Relaxed crystal structures

Sn5Se6 (C2/m), relaxed in r2SCAN+rVV10:
{"group": "C2/m", "cell": {"a": 7.126, "b": 12.371, "c": 7.151, "beta": 109.31}, "sites": [["Sn", "2a", 0, 0, 0], ["Sn", "4g", 0, 0.3317, 0], ["Sn", "4h", 0, 0.1635, 0.5], ["Se", "4i", 0.2434, 0, 0.7406], ["Se", "8j", 0.2459, 0.1698, 0.2474]]}

CsSn3Se6 (P-31m), relaxed in r2SCAN+rVV10:
{"group": "P-31m", "cell": {"a": 6.717, "c": 8.831}, "sites": [["Cs", "1b", 0, 0, 0.5], ["Sn", "1a", 0, 0, 0], ["Sn", "2c", "1/3", "2/3", 0], ["Se", "6k", 0.342, 0, 0.179]]}

CsSn9Se18 (P-3m1), relaxed in r2SCAN+rVV10:
{"group": "P-3m1", "cell": {"a": 11.502, "c": 8.762}, "sites": [["Cs", "1b", 0, 0, 0.5], ["Sn", "1a", 0, 0, 0], ["Sn", "6g", 0.3363, 0, 0], ["Sn", "2d", "1/3", "2/3", 0.0006], ["Se", "6i", 0.1121, 0.8879, 0.1783], ["Se", "6i", 0.4443, 0.5557, 0.1821], ["Se", "6i", 0.7781, 0.2219, 0.1798]]}

CsSn7Se14 (R-3), relaxed in r2SCAN+rVV10:
{"group": "R-3", "cell": {"a": 10.158, "c": 26.684}, "sites": [["Cs", "3b", 0, 0, 0.5], ["Sn", "3a", 0, 0, 0], ["Sn", "18f", 0.1456, 0.4279, -0.0001], ["Se", "6c", 0, 0, 0.2743], ["Se", "18f", 0.1919, 0.2377, -0.0593], ["Se", "18f", 0.4762, 0.0931, -0.0589]]}

CsSn7Se14 (P-3), relaxed in r2SCAN+rVV10:
{"group": "P-3", "cell": {"a": 10.159, "c": 8.855}, "sites": [["Cs", "1b", 0, 0, 0.5], ["Sn", "1a", 0, 0, 0], ["Sn", "6g", 0.1436, 0.4317, 0.0003], ["Se", "2d", "1/3", "2/3", 0.1804], ["Se", "6g", 0.192, 0.2399, 0.1769], ["Se", "6g", 0.4749, 0.0954, 0.1786]]}

CsSn7Se12S2 (P-3), relaxed in r2SCAN+rVV10:
{"group": "P-3", "cell": {"a": 10.097, "c": 8.887}, "sites": [["Cs", "1b", 0, 0, 0.5], ["Sn", "1a", 0, 0, 0], ["Sn", "6g", 0.1461, 0.4337, -0.0011], ["S", "2d", "1/3", "2/3", 0.1604], ["Se", "6g", 0.1921, 0.2416, 0.1766], ["Se", "6g", 0.4741, 0.0924, 0.1798]]}

CsSn7Se8S6 (P-3), relaxed in r2SCAN+rVV10:
{"group": "P-3", "cell": {"a": 9.969, "c": 8.997}, "sites": [["Cs", "1b", 0, 0, 0.5], ["Sn", "1a", 0, 0, 0], ["Sn", "6g", 0.1415, 0.4333, 0.0021], ["Se", "2d", "1/3", "2/3", 0.1835], ["Se", "6g", 0.1951, 0.2426, 0.177], ["S", "6g", 0.4773, 0.1005, 0.1589]]}

CsSn9Se12S6 (P-3m1), relaxed in r2SCAN+rVV10:
{"group": "P-3m1", "cell": {"a": 11.342, "c": 8.862}, "sites": [["Cs", "1b", 0, 0, 0.5], ["Sn", "1a", 0, 0, 0], ["Sn", "6g", 0.3387, 0, 0], ["Sn", "2d", "1/3", "2/3", -0.0039], ["Se", "6i", 0.1134, 0.8866, 0.1775], ["S", "6i", 0.4425, 0.5575, 0.1617], ["Se", "6i", 0.7785, 0.2215, 0.182]]}

CsSn7Se8S6 (R-3), relaxed in r2SCAN+rVV10:
{"group": "R-3", "cell": {"a": 9.983, "c": 44.624}, "sites": [["Cs", "6c", 0, 0, 0.1699], ["Sn", "6c", 0, 0, 0.069], ["Sn", "18f", 0.1427, 0.4322, 0.0691], ["Sn", "18f", 0.8583, 0.5688, 0.068], ["Se", "6c", 0, 0, 0.4391], ["Se", "6c", 0, 0, 0.3013], ["Se", "18f", 0.1967, 0.2431, 0.1051], ["Se", "18f", 0.8052, 0.7596, 0.0334], ["S", "18f", 0.4785, 0.1003, 0.101], ["S", "18f", 0.5216, 0.9006, 0.0369]]}

CsSn7Se8S6 (R-3), relaxed in r2SCAN+rVV10:
{"group": "R-3", "cell": {"a": 9.971, "c": 25.131}, "sites": [["Cs", "3b", 0, 0, 0.5], ["Sn", "3a", 0, 0, 0], ["Sn", "18f", 0.1426, 0.4295, -0.0017], ["Se", "6c", 0, 0, 0.2676], ["Se", "18f", 0.196, 0.24, -0.0641], ["S", "18f", 0.4795, 0.0998, -0.0563]]}

CsSn9Se12S6 (P-3m1), relaxed in r2SCAN+rVV10:
{"group": "P-3m1", "cell": {"a": 11.336, "c": 8.284}, "sites": [["Cs", "1b", 0, 0, 0.5], ["Sn", "1a", 0, 0, 0], ["Sn", "6g", 0.3329, 0, 0], ["Sn", "2d", "1/3", "2/3", -0.0017], ["S", "6i", 0.1099, 0.8901, 0.1722], ["Se", "6i", 0.4443, 0.5557, 0.1926], ["Se", "6i", 0.7801, 0.2199, 0.1941]]}
